Relaxed surfaces of ZnMg2S3 (Cmc21)

Miller indices refer to the conventional cell with roughly a = 11.8 Å, b = 6.8 Å, c = 6.4 Å. A slab's termination, or an adsorbate's site, needn't be the most stable one. Unless it was free, the lattice is the bulk crystal's, which may come from another functional.

A (100) slab (8 Mg, 12 S and 4 Zn atoms), relaxed in r2SCAN with the first 8 atoms held:
24
Lattice="6.3868 0 0 0 6.8506 0 0 0 24.2752" pbc="T T F"
Mg 6.38 2.27 11.136
Mg 3.186 4.58 11.136
S 2.445 2.247 11.181
S 5.639 4.604 11.181
Zn 3.196 1.117 13.094
S 5.544 1.064 13.094
Zn 0.003 5.733 13.094
S 2.35 5.787 13.094
S 2.38 2.285 7.078
S 5.573 4.566 7.078
Zn 0.241 2.667 7.606
Zn 3.434 4.183 7.606
Mg 3.163 1.148 9.07
S 5.63 1.194 9.072
S 2.437 5.657 9.072
Mg 6.356 5.702 9.07
S 2.427 2.236 15.006
S 5.621 4.615 15.006
Mg 6.347 2.273 15.103
Mg 3.154 4.578 15.103
Mg 3.407 0.854 16.732
Mg 0.214 5.996 16.732
S 5.681 1.271 17.193
S 2.487 5.58 17.193

A (110) slab (8 Mg, 12 S and 4 Zn atoms), relaxed in r2SCAN:
24
Lattice="6.3868 0 0 0 6.852 0 0 0 24.3432" pbc="T T F"
S 5.656 2.256 7.119
S 2.328 4.692 7.085
Mg 3.361 2.621 7.565
Zn 0.227 4.205 7.665
Mg 6.329 1.12 9.141
Mg 3.116 5.716 9.121
S 5.584 5.632 9.16
S 2.404 1.199 9.279
S 5.506 2.22 11.212
Zn 3.154 2.278 11.238
S 2.398 4.505 11.154
Mg 6.326 4.533 11.226
S 2.313 1.21 13.131
Zn 6.347 1.152 13.105
Mg 3.133 5.749 13.117
S 5.591 5.777 13.189
S 5.598 2.231 15.065
Mg 3.136 2.311 15.202
Mg 6.31 4.566 15.222
S 2.39 4.65 15.183
Zn 3.42 6.077 16.678
Mg 0.167 0.809 16.778
S 2.462 1.174 17.224
S 5.521 5.59 17.258

A (310) slab (12 Mg, 18 S and 6 Zn atoms), relaxed in r2SCAN:
36
Lattice="6.3868 0 0 0 11.8664 0 0 0 22.4623" pbc="T T F"
S 5.683 1.976 7.033
S 5.69 5.992 7.126
S 5.552 9.824 7.143
Mg 3.446 1.962 7.656
Mg 3.429 6.004 7.693
Zn 3.465 9.857 7.833
Zn 6.266 7.923 8.225
Mg 6.299 11.853 8.236
Mg 6.313 3.949 8.258
S 2.285 7.993 8.404
S 2.392 11.797 8.401
S 2.402 3.968 8.476
S 5.541 7.905 10.527
S 5.565 0.079 10.633
S 5.487 3.88 10.632
Zn 3.14 3.938 10.745
Mg 3.094 7.917 10.746
Mg 3.111 0.027 10.771
Zn 6.333 2 11.717
Mg 6.304 5.912 11.691
Mg 6.287 9.888 11.716
S 2.294 2.059 11.831
S 2.372 5.86 11.829
S 2.347 9.901 11.935
S 5.595 1.971 13.986
S 5.585 6.008 14.061
S 5.478 9.812 14.058
Mg 3.12 1.99 14.204
Mg 3.106 5.952 14.227
Zn 3.072 9.883 14.237
Zn 0.272 7.948 14.63
Mg 0.253 3.977 14.806
Mg 0.236 11.801 14.77
S 2.359 7.981 15.319
S 2.497 11.813 15.336
S 2.49 3.963 15.429

A (010) slab (12 Mg, 18 S and 6 Zn atoms), relaxed in r2SCAN:
36
Lattice="6.3868 0 0 0 11.8688 0 0 0 22.4677" pbc="T T F"
S 2.37 0 7.036
S 2.487 4.009 7.135
S 2.487 7.86 7.135
Mg 0.228 3.969 7.704
Mg 0.228 7.9 7.704
Zn 0.316 0 7.802
Mg 3.109 1.954 8.242
Zn 3.072 5.934 8.245
Mg 3.109 9.914 8.242
S 5.59 1.904 8.408
S 5.59 9.965 8.408
S 5.473 5.934 8.482
S 2.271 5.934 10.521
S 2.372 1.907 10.64
S 2.372 9.962 10.64
Zn 6.316 5.934 10.707
Mg 6.304 1.957 10.78
Mg 6.304 9.912 10.78
Mg 3.111 3.977 11.688
Mg 3.111 7.892 11.688
Zn 3.122 0 11.761
S 5.565 4.027 11.828
S 5.565 7.842 11.828
S 5.464 0 11.947
S 2.28 0 13.985
S 2.397 4.03 14.06
S 2.397 7.839 14.06
Zn 6.265 0 14.222
Mg 6.303 3.98 14.225
Mg 6.303 7.889 14.225
Zn 3.51 5.934 14.665
Mg 3.421 1.965 14.763
Mg 3.421 9.903 14.763
S 5.681 1.926 15.333
S 5.681 9.943 15.333
S 5.563 5.934 15.432

A (100) slab (16 Mg, 24 S and 8 Zn atoms), relaxed in r2SCAN:
48
Lattice="6.3868 0 0 0 13.7011 0 0 0 26.1888" pbc="T T F"
S 2.357 9.134 7.103
S 5.55 11.418 7.103
Zn 0.231 9.536 7.643
Zn 3.424 11.015 7.643
S 5.661 1.29 8.973
S 2.468 5.561 8.973
Mg 3.102 7.877 9.049
Mg 6.296 12.675 9.049
S 5.588 8.039 9.081
S 2.395 12.512 9.081
Mg 3.398 0.971 9.443
Mg 0.204 5.88 9.443
Mg 6.327 2.23 11.075
Mg 3.134 4.62 11.075
S 2.385 9.059 11.149
S 5.579 11.492 11.149
S 2.399 2.264 11.194
S 5.593 4.587 11.194
Mg 6.312 9.16 11.165
Mg 3.118 11.391 11.165
Zn 3.158 1.127 13.094
S 5.501 1.082 13.094
Zn 6.352 5.724 13.094
S 2.307 5.769 13.094
S 5.481 7.912 13.094
Zn 3.117 7.96 13.094
S 2.287 12.64 13.094
Zn 6.31 12.592 13.094
S 2.399 2.264 14.995
S 5.593 4.587 14.995
S 2.385 9.059 15.04
Mg 6.312 9.16 15.024
Mg 3.118 11.391 15.024
S 5.579 11.492 15.04
Mg 6.327 2.23 15.114
Mg 3.134 4.62 15.114
Mg 3.398 0.971 16.745
Mg 0.204 5.88 16.745
Mg 3.102 7.877 17.139
S 5.588 8.039 17.107
S 2.395 12.512 17.107
Mg 6.296 12.675 17.139
S 5.661 1.29 17.216
S 2.468 5.561 17.216
Zn 0.231 9.536 18.546
Zn 3.424 11.015 18.546
S 2.357 9.134 19.086
S 5.55 11.418 19.086
